Monoclinic Sr2P2O2Se3 from first principles

This crystal was built from Ca2Sb2O2Se3 (C2/m; itself a constructed crystal) by replacing Ca by Sr, then replacing Sb by P.

Method
Structure relaxed by HSE06 in the program VASP. Relaxed separately: r2SCAN (VASP) and the machine-learned potential MACE-MPA-0.

Computing times, on virtual CPUs of a shared Intel Xeon server
Method | k-points | One run
HSE06 (VASP) | 3×3×3 | 5 min on 8 CPUs
r2SCAN (VASP) | 6×6×6 | 5.6 min on 2 CPUs
TASK (VASP) | 6×6×6 | 4.8 min on 2 CPUs
B1WC (VASP) | 3×3×3 | 2.6 min on 8 CPUs
MACE-MPA-0 | n/a | under 1 s on 1 CPU
One run is the wall time to compute the 9-atom cell from scratch, at fixed geometry with those k-points, plus any analysis of its bands, orbitals and charges, which differs between methods. Semilocal runs correct the energies, forces and stresses of HSE06 (VASP) for a coarse k-mesh, and a single run's time leaves them out.

A machine-learned potential finds that this structure, once disturbed, distorts and gains at least 41 meV per atom. The formation energy's elemental references include orthorhombic P. The HSE06 k-mesh is coarse, which can put its gap about 0.1 eV off.

Structure
data_Sr2P2O2Se3
_symmetry_space_group_name_H-M 'C2/m'
_symmetry_Int_Tables_number 12
_cell_length_a 13.254
_cell_length_b 3.831
_cell_length_c 9.527
_cell_angle_alpha 90
_cell_angle_beta 126.79
_cell_angle_gamma 90
loop_
_atom_site_label
_atom_site_fract_x
_atom_site_fract_y
_atom_site_fract_z
O1 0.3188 0 0.6655
Sr1 0.0816 0 0.3816
Se1 0 0 0
Se2 0.3496 0 0.291
P1 0.6811 0 0.1699

Sr has 3 O at 2.51 to 2.65 and 1 Se at 3.11 Å; P has 1 O at 1.57 and 4 Se at 2.63 to 2.72 Å.

Stability
At 0 K, MACE-MPA-0 finds it unstable, with imaginary vibration at the zone centre (down to 128i cm⁻¹).

Properties
Property | HSE06 | r2SCAN | MACE-MPA-0
Band gap (eV) | 1.13 | 0.84 | n/a
Formation energy (eV/atom) | −1.511 | −1.607 | −1.519
Volume per atom (Å³) | 21.52 | 21.56 | 22.38
Harmonic-mean hole mass (m_e) | n/a | 0.27 | n/a

In HSE06 the gap is indirect. PBEsol in the program VASP disagrees on the band gap, giving 0.55 eV.